Relaxed structures: VRh8

Hydrostatic pressure was applied to VRh8. The atoms and the lattice relaxed at each pressure.

VRh8 (I4/mmm), relaxed in PBEsol:
{"group": "I4/mmm", "cell": {"a": 8.005, "c": 3.762}, "sites": [["Rh", "8h", 0.1624, 0.1624, 0.5], ["Rh", "8i", 0, 0.3304, 0], ["V", "2a", 0, 0, 0]]}

VRh8 (I4/mmm), relaxed in r2SCAN+SOC:
{"group": "I4/mmm", "cell": {"a": 8.049, "c": 3.781}, "sites": [["Rh", "8h", 0.1619, 0.1619, 0.5], ["Rh", "8i", 0, 0.3301, 0], ["V", "2a", 0, 0, 0]]}

VRh8 (I4/mmm), relaxed in HISS:
{"group": "I4/mmm", "cell": {"a": 7.984, "c": 3.744}, "sites": [["Rh", "8h", 0.1608, 0.1608, 0.5], ["Rh", "8i", 0, 0.3294, 0], ["V", "2a", 0, 0, 0]]}

VRh8 (I4/mmm), relaxed in HSE06:
{"group": "I4/mmm", "cell": {"a": 8.008, "c": 3.757}, "sites": [["Rh", "8h", 0.161, 0.161, 0.5], ["Rh", "8i", 0, 0.3295, 0], ["V", "2a", 0, 0, 0]]}

VRh8 (I4/mmm), at 3 GPa, relaxed in r2SCAN:
{"group": "I4/mmm", "cell": {"a": 8.021, "c": 3.766}, "sites": [["Rh", "8h", 0.162, 0.162, 0.5], ["Rh", "8i", 0, 0.3302, 0], ["V", "2a", 0, 0, 0]]}

VRh8 (I4/mmm), at 3 GPa, relaxed in PBEsol:
{"group": "I4/mmm", "cell": {"a": 7.978, "c": 3.75}, "sites": [["Rh", "8h", 0.1625, 0.1625, 0.5], ["Rh", "8i", 0, 0.3304, 0], ["V", "2a", 0, 0, 0]]}

VRh8 (I4/mmm), at 3 GPa, relaxed in r2SCAN+SOC:
{"group": "I4/mmm", "cell": {"a": 8.02, "c": 3.768}, "sites": [["Rh", "8h", 0.162, 0.162, 0.5], ["Rh", "8i", 0, 0.3301, 0], ["V", "2a", 0, 0, 0]]}

VRh8 (I4/mmm), at 3 GPa, relaxed in HISS:
{"group": "I4/mmm", "cell": {"a": 7.957, "c": 3.733}, "sites": [["Rh", "8h", 0.1609, 0.1609, 0.5], ["Rh", "8i", 0, 0.3295, 0], ["V", "2a", 0, 0, 0]]}

VRh8 (I4/mmm), at 3 GPa, relaxed in HSE06:
{"group": "I4/mmm", "cell": {"a": 7.981, "c": 3.745}, "sites": [["Rh", "8h", 0.1612, 0.1612, 0.5], ["Rh", "8i", 0, 0.3296, 0], ["V", "2a", 0, 0, 0]]}

VRh8 (I4/mmm), at 6 GPa, relaxed in r2SCAN:
{"group": "I4/mmm", "cell": {"a": 7.994, "c": 3.754}, "sites": [["Rh", "8h", 0.1621, 0.1621, 0.5], ["Rh", "8i", 0, 0.3302, 0], ["V", "2a", 0, 0, 0]]}

VRh8 (I4/mmm), at 6 GPa, relaxed in PBEsol:
{"group": "I4/mmm", "cell": {"a": 7.952, "c": 3.738}, "sites": [["Rh", "8h", 0.1626, 0.1626, 0.5], ["Rh", "8i", 0, 0.3305, 0], ["V", "2a", 0, 0, 0]]}

VRh8 (I4/mmm), at 6 GPa, relaxed in r2SCAN+SOC:
{"group": "I4/mmm", "cell": {"a": 7.993, "c": 3.755}, "sites": [["Rh", "8h", 0.1621, 0.1621, 0.5], ["Rh", "8i", 0, 0.3302, 0], ["V", "2a", 0, 0, 0]]}

VRh8 (I4/mmm), at 6 GPa, relaxed in HISS:
{"group": "I4/mmm", "cell": {"a": 7.932, "c": 3.722}, "sites": [["Rh", "8h", 0.161, 0.161, 0.5], ["Rh", "8i", 0, 0.3295, 0], ["V", "2a", 0, 0, 0]]}

VRh8 (I4/mmm), at 6 GPa, relaxed in HSE06:
{"group": "I4/mmm", "cell": {"a": 7.954, "c": 3.733}, "sites": [["Rh", "8h", 0.1613, 0.1613, 0.5], ["Rh", "8i", 0, 0.3297, 0], ["V", "2a", 0, 0, 0]]}

VRh8 (I4/mmm), at 9 GPa, relaxed in r2SCAN:
{"group": "I4/mmm", "cell": {"a": 7.968, "c": 3.742}, "sites": [["Rh", "8h", 0.1622, 0.1622, 0.5], ["Rh", "8i", 0, 0.3303, 0], ["V", "2a", 0, 0, 0]]}

VRh8 (I4/mmm), at 9 GPa, relaxed in PBEsol:
{"group": "I4/mmm", "cell": {"a": 7.927, "c": 3.726}, "sites": [["Rh", "8h", 0.1626, 0.1626, 0.5], ["Rh", "8i", 0, 0.3305, 0], ["V", "2a", 0, 0, 0]]}

VRh8 (I4/mmm), at 9 GPa, relaxed in r2SCAN+SOC:
{"group": "I4/mmm", "cell": {"a": 7.967, "c": 3.743}, "sites": [["Rh", "8h", 0.1622, 0.1622, 0.5], ["Rh", "8i", 0, 0.3302, 0], ["V", "2a", 0, 0, 0]]}

VRh8 (I4/mmm), at 9 GPa, relaxed in HISS:
{"group": "I4/mmm", "cell": {"a": 7.908, "c": 3.711}, "sites": [["Rh", "8h", 0.1611, 0.1611, 0.5], ["Rh", "8i", 0, 0.3296, 0], ["V", "2a", 0, 0, 0]]}

VRh8 (I4/mmm), at 9 GPa, relaxed in HSE06:
{"group": "I4/mmm", "cell": {"a": 7.93, "c": 3.722}, "sites": [["Rh", "8h", 0.1614, 0.1614, 0.5], ["Rh", "8i", 0, 0.3297, 0], ["V", "2a", 0, 0, 0]]}
